Relaxed structures from a DFT study of these cases:
- an O vacancy with added 2 H near the interface of HfO2/SiO2 on Si0.75Ge0.25(001) strained to Si
- an O vacancy near the interface of HfO2/SiO2 on Si0.75Ge0.25(001) strained to Si

They can include metastable forms and reference structures, such as a clean host or a free molecule. Learned potentials proposed many of the starting structures, and made any amorphous part.

A periodic cell (Ge22H6Hf33O129Si100), relaxed in r2SCAN:
290
Lattice="10.8885 0 0 0 10.8885 0 1.0626 -0.3853 38.1647" pbc="T T T"
O 2.781 2.778 0.079
O 8.243 8.145 0.122
Si 3.992 3.869 0.224
Si 9.416 9.272 0.204
Si 3.992 9.384 0.231
Si 1.541 1.752 0.331
Si 1.932 7.048 0.301
Si 7.147 6.98 0.394
Si 7.447 1.801 0.485
Si 9.081 3.569 0.461
Ge 2.769 0.052 1.507
Si 0.176 8.133 1.486
Si 8.455 0.053 1.626
Si 5.616 2.774 1.589
Si 3.013 5.509 1.634
Ge 5.512 8.184 1.582
Ge 10.888 2.758 1.743
Ge 8.245 5.385 1.707
Si 4.223 1.375 2.898
Si 9.735 6.787 2.93
Si 1.453 9.527 2.932
Ge 6.936 9.616 2.921
Ge 1.482 4.219 2.964
Si 6.85 4.096 3.102
Si 4.273 6.822 3.081
Si 9.7 1.301 3.152
Si 5.534 0.041 4.323
Ge 2.851 2.734 4.302
Si 2.837 8.208 4.326
Ge 8.31 8.155 4.286
Si 0.189 -0.045 4.427
Si 8.271 2.716 4.388
Si 0.124 5.509 4.395
Si 5.583 5.48 4.469
Si 6.891 1.367 5.694
Si 4.176 4.11 5.711
Si 9.654 4.101 5.729
Si 1.484 6.862 5.697
Si 9.647 9.515 5.693
Si 4.205 9.558 5.715
Si 1.511 1.375 5.75
Si 6.962 6.839 5.776
Ge 8.268 -0.009 7.054
Si 2.883 0.05 7.104
Ge 5.517 2.718 7.064
Si 11.014 2.737 7.097
Ge 2.824 5.483 7.08
Si 8.327 5.475 7.111
Ge 10.963 8.149 7.087
Si 5.567 8.202 7.105
Si 9.64 1.36 8.43
Ge 6.896 4.12 8.448
Ge 1.449 9.581 8.437
Si 4.203 1.386 8.515
Si 1.465 4.117 8.469
Si 4.209 6.829 8.464
Si 9.641 6.801 8.529
Si 6.92 9.543 8.489
Si 5.596 0.042 9.848
Si 10.94 0.012 9.82
Ge 8.247 2.676 9.829
Si 2.854 2.807 9.827
Si 5.526 5.467 9.839
Ge 2.809 8.178 9.837
Si 11.026 5.455 9.869
Si 8.268 8.181 9.856
Si 1.449 1.41 11.047
Si 9.614 4.079 11.124
Si 4.212 9.573 11.123
Si 6.876 6.815 11.169
Si 9.609 9.546 11.247
Si 6.901 1.361 11.316
Si 4.206 4.138 11.274
Si 1.458 6.825 11.276
Ge 2.859 0.124 12.4
Ge 10.939 2.669 12.451
Ge 8.273 5.433 12.508
Ge 5.491 8.18 12.529
Si 2.903 5.568 12.644
Si 10.962 8.186 12.625
Si 8.232 -0.045 12.675
Si 5.563 2.772 12.675
Ge 1.436 4.111 13.784
Si 1.559 9.611 13.778
Si 9.68 1.276 13.963
Si 4.176 1.377 13.967
Si 6.899 4.181 14.041
Si 9.465 6.892 13.954
Si 4.223 6.905 14.126
Ge 6.865 9.434 14.069
Si 2.547 2.573 15.144
Si 10.794 5.349 15.056
Si 0.501 0.211 15.221
Si 8.502 2.873 15.153
Si 3.245 8.811 15.19
Si 5.019 10.452 15.21
Si 6.094 6.045 15.321
Si 7.825 7.715 15.43
O 1.472 1.458 15.691
O 9.681 4.103 15.734
H 0.552 5.852 16.285
O 3.037 3.445 16.433
H 5.309 -0.061 16.626
O 8.129 2.207 16.604
O 11.171 10.258 16.615
H 9.691 4.009 16.73
O 2.543 8.748 16.695
O 5.627 5.659 16.873
H 8.415 8.183 17.411
Si 1.36 9.461 17.555
Si 2.74 3.567 18.014
Si 7.994 2.742 18.132
O 6.623 3.59 18.16
Si 5.562 4.819 18.235
O 9.425 3.598 18.301
O 1.238 4.182 18.277
O 0.566 8.305 18.322
O 10.214 6.038 18.378
O 8.728 8.294 18.353
O 2.809 2.099 18.649
O 4.014 4.418 18.57
O 2.038 10.472 18.617
Si 10.092 7.605 18.815
Si 10.66 4.574 18.882
O 7.838 1.577 19.208
Si 2.165 0.913 19.516
O 6.114 5.657 19.517
O 0.667 1.412 19.977
O 6.854 10.108 20.157
O 10.056 7.716 20.42
Si 7.759 0.53 20.462
O 10.663 4.522 20.469
O 9.347 0.19 20.746
O 3.081 0.662 20.814
Si 6.315 5.251 21.075
Si 10.633 1.026 21.239
Hf 6.007 8.739 21.336
O 5.212 4.14 21.54
O 7.821 4.818 21.531
O 4.079 8.276 21.495
O 7.209 1.223 21.815
O 3.151 5.817 21.775
O 6.042 6.612 21.89
Si 9.473 7.972 21.863
O 7.86 8.16 22.029
O 10.153 2.335 22.158
Hf 9.748 4.394 22.16
O 1.557 7.9 22.243
O 2.801 3.197 22.261
Si 3.813 4.439 22.296
Si 3.055 7.343 22.338
O 0.672 0.304 22.37
Hf 3.026 1.095 22.724
O 9.632 6.543 22.687
O 10.039 9.176 22.7
O 5.662 10.027 22.769
O 11.328 4.722 23.368
O 2.885 10.046 23.442
Hf 7.554 6.524 23.489
Hf 0.918 9.316 23.493
Hf 6.622 0.786 23.666
O 4.809 1.712 23.699
O 1.681 1.863 23.986
O 3.839 4.634 23.963
O 3.455 7.366 24.001
O 6.473 4.901 24.053
Hf 10.528 1.579 24.199
O 8.472 1.901 24.23
O 8.888 4.733 24.208
Hf 1.92 3.852 24.428
O 5.958 7.544 24.368
Hf 4.552 9.228 24.459
Hf 10.428 6.064 24.865
O 11.554 7.846 24.914
O 10.848 -0.211 24.972
O 8.681 7.369 24.991
O 6.35 10.123 25.093
Hf 5.071 5.874 25.189
Hf 7.513 3.528 25.253
O 3.851 0.159 25.492
O 11.032 3.029 25.508
O 1.382 5.48 25.638
O 6.567 1.635 25.669
Hf 4.534 2.088 25.896
O 2.76 3 26.125
O 5.579 3.932 26.16
Hf 2.17 7.272 26.285
O 3.745 8.655 26.3
O 6.705 6.206 26.561
O 3.744 5.954 26.682
O 8.702 9.724 26.693
O 9.825 5.99 26.777
Hf 6.95 -0.272 26.944
Hf 8.324 7.52 26.97
Hf 10.599 10.397 27.021
O 1.554 0.733 27.143
O 8.012 3.703 27.137
O 1.338 9.09 27.143
Hf 3.088 10.394 27.243
O 9.975 1.412 27.268
Hf 0.985 2.664 27.395
O 4.714 0.969 27.637
O 6.547 8.826 27.755
Hf 6.535 4.878 28.117
O 10.001 7.901 28.242
O 1.942 6.838 28.298
O 7.31 1.114 28.375
O 10.426 3.884 28.395
O 2.271 3.74 28.538
Hf 8.922 2.467 28.607
O 4.915 3.705 28.738
Hf 3.425 5.415 28.711
O 8.058 6.122 28.75
Hf 9.992 5.82 28.937
O 5.235 6.395 29.037
O 10.644 10.3 29.087
Hf 0.837 8.465 29.226
O 2.804 9.631 29.189
Hf 5.617 1.866 29.389
O 0.917 1.836 29.57
O 7.315 3.413 29.612
Hf 5.789 8.315 29.583
O 5.454 10.465 29.863
O 3.75 1.475 30.121
O 11.079 6.877 30.336
Hf 2.364 2.923 30.412
O 9.28 1.835 30.499
O 2.903 5.079 30.584
O 7.399 8.143 30.559
Hf 10.9 0.445 30.814
Hf 3.687 10.349 30.782
O 9.535 4.622 30.913
O 4.476 8.454 31.133
O 11.73 9.315 31.124
O 5.847 2.474 31.439
Hf 7.922 3.199 31.604
O 1.941 0.804 31.801
O 1.044 3.643 31.851
Si 10.563 4.457 32.137
Si 7.697 8.348 32.134
O 7.055 4.896 32.236
O 3.481 3.334 32.276
O 2.381 7.175 32.448
O 9.148 7.776 32.423
Hf 11.136 7.81 32.356
O 9.866 0.065 32.499
O 7.452 9.901 32.486
Si 4.819 2.558 32.699
Hf 2.494 5.144 32.65
O 7.772 1.655 32.83
O 11.216 5.756 32.828
O 6.481 7.544 32.949
O 3.202 9.79 32.917
Si 8.382 0.198 33.114
O 4.25 1.063 33.056
O 4.7 5.893 33.125
Si 2.73 0.427 33.193
O 9.713 3.54 33.221
Hf 4.043 7.9 33.164
Si 6.35 5.889 33.26
O 5.421 3.285 34.027
O 11.177 8.699 34.124
O 1.892 0.736 34.495
O 2.405 5.144 34.61
O 8.207 0.006 34.733
O 7.156 5.778 34.67
Si 9.933 3.389 34.884
O 3.388 7.552 35.016
O 11.464 2.849 35.205
O 8.742 2.46 35.424
O 9.604 4.871 35.423
O 9.227 7.428 35.406
O 3.445 2.511 35.484
Si 5.071 2.77 35.547
Si 10.721 8.106 35.543
Si 1.911 1.937 35.593
Si 8.457 6.019 35.619
Si 2.397 6.397 35.627
Si 7.751 1.196 35.723
O 6.14 1.53 35.689
O 11.781 6.941 35.907
O 5.397 3.779 36.785
O 10.768 9.194 36.776
O 1.799 1.255 37.053
O 2.786 5.808 37.094
O 7.828 5.948 37.112
O 8.068 0.729 37.225
H 5.694 9.562 37.178
H 10.65 3.614 37.31
O 3.928 7.904 37.95

A periodic cell (Ge22H6Hf33O129Si100), relaxed in r2SCAN:
290
Lattice="10.8885 0 0 0 10.8885 0 1.0626 -0.3853 38.1647" pbc="T T T"
O 2.846 2.801 0.069
O 8.315 8.169 0.116
Si 4.054 3.895 0.224
Si 9.481 9.303 0.202
Si 1.601 1.782 0.333
Si 2.005 7.093 0.301
Si 4.071 9.424 0.278
Si 7.211 7.014 0.404
Si 7.51 1.837 0.493
Si 9.148 3.607 0.485
Ge 2.833 0.092 1.544
Si 0.25 8.175 1.502
Si 8.523 0.087 1.638
Si 5.683 2.811 1.609
Si 3.08 5.543 1.641
Ge 5.592 8.218 1.626
Ge 8.311 5.426 1.734
Ge 0.073 2.793 1.764
Si 4.299 1.415 2.939
Ge 1.562 4.252 2.996
Si 9.813 6.83 2.962
Si 1.523 9.561 2.974
Ge 7.023 9.652 2.966
Si 6.92 4.131 3.135
Si 4.343 6.846 3.113
Si 9.772 1.333 3.176
Ge 8.408 8.203 4.344
Si 5.619 0.082 4.372
Ge 2.937 2.778 4.355
Si 8.351 2.755 4.429
Si 0.207 5.55 4.434
Si 2.917 8.241 4.371
Si 0.262 -0.003 4.473
Si 5.658 5.514 4.517
Si 1.594 1.413 5.802
Si 6.979 1.41 5.754
Si 4.261 4.147 5.786
Si 9.74 4.141 5.78
Si 1.569 6.897 5.757
Si 7.052 6.876 5.822
Si 4.291 9.593 5.768
Si 9.739 9.564 5.776
Ge 8.357 0.05 7.142
Ge 5.613 2.758 7.146
Si 2.972 0.092 7.164
Si 0.216 2.779 7.158
Ge 2.908 5.524 7.162
Si 8.419 5.521 7.173
Si 5.668 8.243 7.162
Ge 11.069 8.194 7.169
Si 9.741 1.422 8.524
Ge 7.001 4.168 8.533
Si 4.324 6.868 8.533
Ge 1.564 9.624 8.532
Si 4.294 1.417 8.596
Si 1.546 4.149 8.555
Si 9.731 6.847 8.607
Si 7.007 9.587 8.57
Si 11.039 0.057 9.912
Si 2.95 2.841 9.915
Ge 8.366 2.76 9.944
Si 5.629 5.511 9.935
Ge 2.968 8.233 9.926
Si 8.364 8.236 9.946
Si 5.688 0.078 9.952
Si 11.11 5.499 9.962
Si 1.55 1.447 11.15
Si 9.701 4.173 11.292
Si 1.604 6.865 11.318
Si 6.977 6.871 11.273
Si 4.347 9.606 11.291
Si 7.011 1.411 11.396
Si 4.313 4.164 11.369
Si 9.706 9.596 11.352
Ge 2.936 0.142 12.537
Ge 11.045 2.712 12.561
Ge 8.335 5.55 12.696
Si 3.018 5.61 12.73
Ge 5.652 8.212 12.726
Si 11.122 8.216 12.656
Si 8.324 0.025 12.789
Si 5.682 2.807 12.778
Ge 1.536 4.185 13.874
Si 1.615 9.636 13.922
Si 4.3 1.383 14.07
Si 9.753 1.367 14.079
Si 9.698 6.976 14.064
Si 6.962 4.232 14.193
Si 4.325 6.919 14.271
Ge 7.005 9.501 14.304
Si 2.632 2.584 15.171
Si 10.863 5.315 15.226
Si 8.688 3.046 15.295
Si 0.521 0.244 15.352
Si 3.252 8.789 15.366
Si 5.058 10.449 15.397
Si 9.016 8.764 15.464
Si 6.115 6.012 15.588
O 1.546 1.498 15.697
O 9.794 4.172 15.807
H 0.745 5.888 16.356
H 4.187 4.676 16.528
O 8.161 2.242 16.637
O 3.087 3.368 16.579
H 5.32 -0.008 16.803
O 2.451 8.656 16.849
O 4.96 5.183 16.898
H 7.869 7.111 16.944
O 11.332 10.488 16.874
O 8.634 7.745 17.155
Si 1.259 9.369 17.704
Si 2.579 3.231 18.128
Si 7.897 2.647 18.166
O 6.518 3.516 18.157
O 10.054 5.809 18.24
O 11.05 8.261 18.201
O 1.087 3.866 18.276
Si 5.297 4.51 18.404
Si 9.732 7.375 18.395
O 2.651 1.705 18.618
O 9.266 3.356 18.707
O 3.828 4.006 18.879
Si 10.531 4.38 18.863
O 1.916 10.077 19.017
O 7.473 1.399 19.078
O 5.881 5.558 19.475
Si 2.064 0.652 19.7
O 8.99 7.67 19.824
O 0.593 1.252 20.075
O 6.689 10.014 20.151
Si 7.549 0.496 20.405
O 10.766 4.647 20.427
O 9.146 0.222 20.606
O 2.967 0.574 21.033
Si 6.393 5.17 20.987
Si 10.402 1.002 21.227
O 7.841 4.511 21.207
Si 9.201 7.955 21.416
Hf 6.005 8.775 21.499
O 5.297 4.13 21.613
O 6.401 6.642 21.677
O 10.381 8.915 21.741
O 7.081 1.179 21.787
O 3.27 5.733 21.828
Hf 9.715 4.423 22.017
O 4.15 8.206 22.032
O 10.031 2.38 22.075
O 7.87 8.546 22.244
O 2.859 3.12 22.336
O 9.328 6.545 22.263
O 1.555 7.661 22.319
Si 3.897 4.34 22.367
O 11.049 0.244 22.508
Si 3.023 7.16 22.535
O 5.389 10.263 22.741
Hf 3.159 1.012 22.952
O 11.292 4.784 23.318
Hf 0.701 9.204 23.29
O 2.59 9.93 23.446
Hf 7.59 6.624 23.522
Hf 6.587 0.833 23.689
O 4.912 1.94 23.742
O 1.594 1.786 23.895
O 3.844 4.578 24.021
O 6.474 4.991 23.979
Hf 10.442 1.508 24.133
O 8.862 4.841 24.126
O 8.413 1.961 24.165
O 3.357 7.188 24.209
O 5.884 7.604 24.2
Hf 1.848 3.8 24.344
Hf 4.44 9.182 24.299
O 11.471 7.803 24.827
Hf 10.437 6.009 24.907
O 10.641 10.57 24.902
O 8.744 7.437 24.961
O 6.229 10.134 25.049
O 3.722 0.314 25.214
Hf 7.502 3.584 25.181
Hf 5.044 5.905 25.15
O 11.006 3.045 25.425
O 1.388 5.456 25.634
O 6.586 1.653 25.704
Hf 4.547 2.177 25.883
O 2.722 2.985 26.065
O 5.59 3.992 26.09
Hf 2.162 7.295 26.18
O 3.72 8.753 26.196
O 6.708 6.253 26.48
O 3.766 6.005 26.672
O 8.604 9.752 26.689
O 9.799 5.977 26.779
Hf 6.821 -0.261 26.92
O 1.458 0.753 27.01
Hf 8.304 7.572 26.958
O 1.287 9.098 27.033
Hf 10.524 10.396 26.962
O 8.001 3.74 27.067
Hf 3.022 10.454 27.072
O 9.926 1.43 27.195
Hf 0.944 2.693 27.331
O 4.696 0.87 27.51
O 6.493 8.8 27.717
Hf 6.517 4.9 28.058
O 1.954 6.886 28.236
O 9.979 7.933 28.183
O 7.268 1.118 28.351
O 10.394 3.895 28.363
Hf 8.881 2.476 28.542
O 2.248 3.773 28.482
O 4.912 3.655 28.615
Hf 3.388 5.452 28.662
O 8.029 6.161 28.71
Hf 9.962 5.835 28.921
O 5.233 6.373 29.009
O 2.776 9.708 29.03
O 10.625 10.317 29.04
Hf 0.841 8.495 29.145
Hf 5.603 1.866 29.371
O 0.928 1.851 29.504
O 7.307 3.457 29.562
Hf 5.767 8.316 29.553
O 5.415 10.476 29.823
O 3.731 1.496 30.052
O 11.076 6.92 30.274
O 9.284 1.868 30.434
Hf 2.357 2.955 30.367
O 2.908 5.097 30.543
O 7.386 8.199 30.524
Hf 3.611 10.353 30.685
Hf 10.903 0.475 30.752
O 9.543 4.659 30.889
O 4.402 8.459 31.045
O 0.923 9.348 31.05
O 5.852 2.498 31.395
Hf 7.932 3.235 31.559
O 1.95 0.848 31.759
O 1.053 3.676 31.813
Si 10.576 4.495 32.113
Si 7.713 8.393 32.096
O 3.5 3.367 32.232
O 7.072 4.922 32.223
Hf 11.167 7.858 32.311
O 9.881 0.084 32.438
O 2.394 7.2 32.418
O 9.174 7.828 32.355
O 7.466 9.94 32.471
Hf 2.515 5.173 32.628
Si 4.834 2.591 32.674
O 7.803 1.693 32.78
O 11.235 5.803 32.782
O 6.497 7.58 32.905
O 3.211 9.828 32.856
O 4.266 1.103 33.034
Si 8.407 0.236 33.085
O 4.722 5.933 33.096
Hf 4.054 7.941 33.124
Si 2.75 0.468 33.151
O 9.743 3.582 33.205
Si 6.373 5.927 33.243
O 5.444 3.315 34
O 11.195 8.724 34.088
O 1.925 0.779 34.464
O 2.437 5.189 34.585
O 8.257 0.06 34.706
O 7.185 5.833 34.653
Si 9.971 3.433 34.872
O 3.412 7.6 34.972
O 11.501 2.884 35.195
O 8.777 2.506 35.403
O 9.635 4.916 35.405
O 9.256 7.472 35.385
O 3.484 2.547 35.467
Si 5.111 2.8 35.533
Si 10.753 8.143 35.523
Si 1.952 1.966 35.583
Si 8.487 6.063 35.613
Si 2.433 6.442 35.608
Si 7.798 1.238 35.717
O 6.185 1.563 35.663
O 11.813 6.974 35.873
O 5.447 3.803 36.774
O 10.817 9.222 36.763
O 1.857 1.285 37.046
O 2.842 5.878 37.076
O 7.876 5.994 37.113
O 8.125 0.783 37.219
H 5.784 9.613 37.234
H 10.704 3.654 37.328
O 4.02 7.941 37.96

A periodic cell (Ge22H6Hf33O129Si100), relaxed in r2SCAN:
290
Lattice="10.8885 0 0 0 10.8885 0 1.0626 -0.3853 38.1647" pbc="T T T"
O 2.835 2.78 0.082
O 8.302 8.152 0.128
Si 4.043 3.875 0.232
Si 9.47 9.284 0.208
Si 1.588 1.762 0.335
Si 1.992 7.069 0.302
Si 4.058 9.402 0.281
Si 7.199 6.995 0.407
Si 7.497 1.816 0.494
Si 9.134 3.586 0.489
Ge 2.817 0.068 1.545
Si 0.235 8.149 1.503
Si 8.506 0.065 1.64
Si 5.668 2.785 1.612
Si 3.062 5.519 1.645
Ge 5.577 8.194 1.629
Ge 8.294 5.403 1.738
Ge 0.057 2.768 1.766
Si 4.282 1.388 2.939
Ge 1.545 4.225 2.998
Si 9.798 6.805 2.963
Si 1.506 9.534 2.973
Ge 7.007 9.628 2.968
Si 6.903 4.105 3.137
Si 4.325 6.821 3.112
Si 9.754 1.309 3.178
Ge 8.39 8.175 4.344
Si 5.599 0.053 4.372
Ge 2.917 2.748 4.354
Si 8.33 2.727 4.429
Si 0.188 5.521 4.434
Si 2.898 8.212 4.371
Si 0.242 -0.034 4.47
Si 5.636 5.485 4.515
Si 1.572 1.38 5.798
Si 6.957 1.38 5.754
Si 4.24 4.117 5.783
Si 9.718 4.113 5.777
Si 7.03 6.847 5.816
Si 1.551 6.866 5.756
Si 9.72 9.536 5.777
Si 4.271 9.562 5.766
Ge 8.332 0.017 7.142
Ge 5.589 2.727 7.143
Si 11.078 2.744 7.149
Si 2.947 0.055 7.16
Ge 2.887 5.49 7.161
Si 8.391 5.49 7.167
Si 5.646 8.209 7.157
Ge 11.05 8.162 7.166
Si 9.715 1.392 8.52
Si 1.519 4.109 8.544
Ge 6.975 4.135 8.529
Si 4.308 6.832 8.53
Ge 1.548 9.583 8.534
Si 4.268 1.38 8.587
Si 9.7 6.82 8.595
Si 6.981 9.549 8.569
Si 5.653 0.037 9.944
Si 11.012 0.02 9.896
Ge 8.33 2.724 9.942
Si 2.918 2.796 9.904
Si 5.612 5.479 9.937
Si 11.07 5.457 9.934
Ge 2.958 8.191 9.93
Si 8.341 8.204 9.948
Si 1.525 1.395 11.141
Si 4.281 4.123 11.35
Si 9.664 4.146 11.281
Si 1.557 6.816 11.281
Si 6.955 6.842 11.283
Si 4.332 9.567 11.302
Si 9.678 9.58 11.348
Si 6.976 1.362 11.387
Ge 2.892 0.08 12.541
Ge 10.999 2.666 12.525
Si 11.106 8.188 12.617
Si 2.943 5.543 12.691
Ge 8.325 5.526 12.713
Si 8.282 -0.008 12.8
Si 5.612 2.728 12.758
Ge 5.666 8.203 12.75
Ge 1.538 4.042 13.86
Si 1.569 9.581 13.932
Si 4.242 1.315 14.076
Si 9.761 1.313 14.069
Si 6.919 4.145 14.137
Si 9.685 7.012 14.06
Si 4.203 6.915 14.17
Ge 7.06 9.461 14.376
Si 10.976 5.391 15.087
Si 2.561 2.441 15.238
Si 8.599 2.934 15.254
Si 11.289 0.067 15.412
Si 5.803 5.794 15.447
Si 3.249 8.775 15.36
Si 5.065 10.404 15.38
Si 9.132 8.778 15.59
O 1.452 1.351 15.697
H 6.907 6.754 15.721
O 9.727 4.271 15.824
H 0.806 5.878 16.287
O 3.03 3.25 16.573
H 9.375 4.759 16.599
O 8.206 2.229 16.669
H 5.265 -0.042 16.793
O 5.151 5.441 16.916
O 2.541 8.639 16.871
O 11.336 10.352 16.962
O 8.985 8.058 17.137
Si 1.388 9.331 17.798
Si 2.624 3.311 18.131
O 6.532 3.574 18.063
O 10.058 5.854 18.132
Si 7.892 2.712 18.186
O 1.111 3.94 18.289
Si 5.338 4.647 18.295
Si 9.859 7.478 18.365
O 11.324 8.168 18.427
O 9.279 3.461 18.643
O 2.714 1.827 18.742
O 3.866 4.148 18.788
Si 10.564 4.471 18.868
O 2.099 10.146 19.01
O 7.489 1.496 19.135
O 5.947 5.561 19.486
Si 2.141 0.704 19.742
O 9.075 7.681 19.803
O 0.628 1.217 20.081
O 6.7 10.068 20.153
Si 7.567 0.539 20.43
O 10.751 4.757 20.424
O 9.163 0.251 20.608
Si 6.406 5.173 20.993
O 3.01 0.6 21.093
Si 10.431 1.01 21.233
O 7.855 4.515 21.247
Si 9.241 7.965 21.395
Hf 6.03 8.793 21.481
O 5.31 4.136 21.63
O 6.407 6.647 21.693
O 7.109 1.21 21.818
O 3.291 5.75 21.843
O 10.401 8.939 21.758
Hf 9.73 4.445 22.032
O 10.071 2.405 22.061
O 4.18 8.227 22.062
O 7.893 8.552 22.207
O 9.355 6.565 22.266
O 1.581 7.684 22.329
O 2.87 3.142 22.371
Si 3.916 4.358 22.385
O 11.063 0.264 22.527
Si 3.047 7.178 22.548
O 5.443 10.263 22.753
Hf 3.178 1.035 23.004
O 11.315 4.804 23.328
Hf 0.722 9.22 23.302
Hf 7.609 6.636 23.51
O 2.612 9.945 23.471
Hf 6.61 0.848 23.711
O 4.94 1.96 23.767
O 1.604 1.807 23.921
O 3.866 4.599 24.04
O 6.498 5.008 23.998
Hf 10.458 1.526 24.143
O 8.885 4.854 24.123
O 8.434 1.983 24.172
O 3.378 7.202 24.223
O 5.912 7.615 24.219
Hf 4.47 9.186 24.297
Hf 1.869 3.823 24.359
O 11.488 7.819 24.837
Hf 10.454 6.026 24.913
O 10.654 10.589 24.915
O 8.756 7.447 24.965
O 6.24 10.15 25.071
O 3.737 0.343 25.227
Hf 7.526 3.601 25.192
Hf 5.068 5.923 25.164
O 11.018 3.069 25.44
O 1.404 5.475 25.647
O 6.614 1.668 25.725
Hf 4.573 2.198 25.909
O 2.743 2.999 26.078
O 5.615 4.009 26.106
Hf 2.183 7.312 26.186
O 3.741 8.771 26.2
O 6.723 6.266 26.501
O 3.785 6.02 26.684
O 8.62 9.759 26.7
O 9.81 5.985 26.784
Hf 6.837 -0.253 26.938
O 1.472 0.765 27.019
Hf 8.319 7.58 26.962
O 1.303 9.111 27.041
Hf 10.539 10.408 26.968
O 8.02 3.752 27.082
Hf 3.039 10.468 27.075
O 9.939 1.441 27.205
Hf 0.957 2.704 27.335
O 4.717 0.875 27.525
O 6.51 8.807 27.731
Hf 6.531 4.907 28.069
O 1.97 6.897 28.245
O 9.997 7.939 28.19
O 7.286 1.124 28.37
O 10.41 3.904 28.376
O 2.259 3.781 28.491
Hf 8.896 2.486 28.553
O 4.924 3.653 28.616
Hf 3.398 5.46 28.666
O 8.044 6.167 28.722
Hf 9.975 5.844 28.926
O 5.244 6.375 29.023
O 2.79 9.716 29.036
O 10.637 10.324 29.049
Hf 0.855 8.503 29.152
Hf 5.616 1.87 29.381
O 0.938 1.857 29.514
O 7.316 3.461 29.575
Hf 5.776 8.319 29.561
O 5.427 10.479 29.836
O 3.743 1.5 30.062
O 11.088 6.928 30.284
O 9.296 1.875 30.447
Hf 2.368 2.959 30.372
O 7.394 8.195 30.533
O 2.921 5.101 30.55
Hf 3.622 10.356 30.692
Hf 10.914 0.481 30.759
O 9.548 4.664 30.899
O 4.411 8.461 31.056
O 0.934 9.353 31.059
O 5.86 2.501 31.407
Hf 7.941 3.237 31.567
O 1.959 0.851 31.766
O 1.061 3.681 31.818
Si 10.583 4.498 32.12
Si 7.719 8.393 32.104
O 3.506 3.369 32.24
O 7.077 4.923 32.23
Hf 11.172 7.861 32.313
O 9.889 0.082 32.445
O 2.398 7.205 32.426
O 9.179 7.83 32.367
O 7.471 9.941 32.474
Hf 2.52 5.176 32.627
Si 4.84 2.594 32.682
O 7.811 1.693 32.79
O 11.24 5.805 32.791
O 6.503 7.582 32.916
O 3.22 9.83 32.867
O 4.272 1.107 33.048
Si 8.414 0.235 33.087
O 4.726 5.934 33.1
Hf 4.059 7.943 33.13
Si 2.757 0.469 33.157
O 9.751 3.581 33.212
Si 6.375 5.928 33.248
O 5.445 3.318 34.012
O 11.198 8.721 34.098
O 1.925 0.775 34.468
O 2.439 5.181 34.587
O 8.261 0.054 34.709
O 7.184 5.828 34.66
Si 9.973 3.427 34.877
O 3.416 7.593 34.981
O 11.501 2.879 35.206
O 8.779 2.499 35.411
O 9.635 4.908 35.415
O 9.256 7.463 35.395
O 3.483 2.539 35.48
Si 5.11 2.794 35.538
Si 10.754 8.134 35.527
Si 1.95 1.959 35.587
Si 8.486 6.054 35.617
Si 2.435 6.433 35.608
Si 7.798 1.231 35.716
O 6.186 1.558 35.666
O 11.816 6.967 35.881
O 5.441 3.789 36.788
O 10.811 9.208 36.774
O 1.849 1.271 37.048
O 2.837 5.858 37.076
O 7.869 5.979 37.116
O 8.118 0.769 37.219
H 5.77 9.591 37.238
H 10.693 3.636 37.335
O 4.005 7.92 37.969
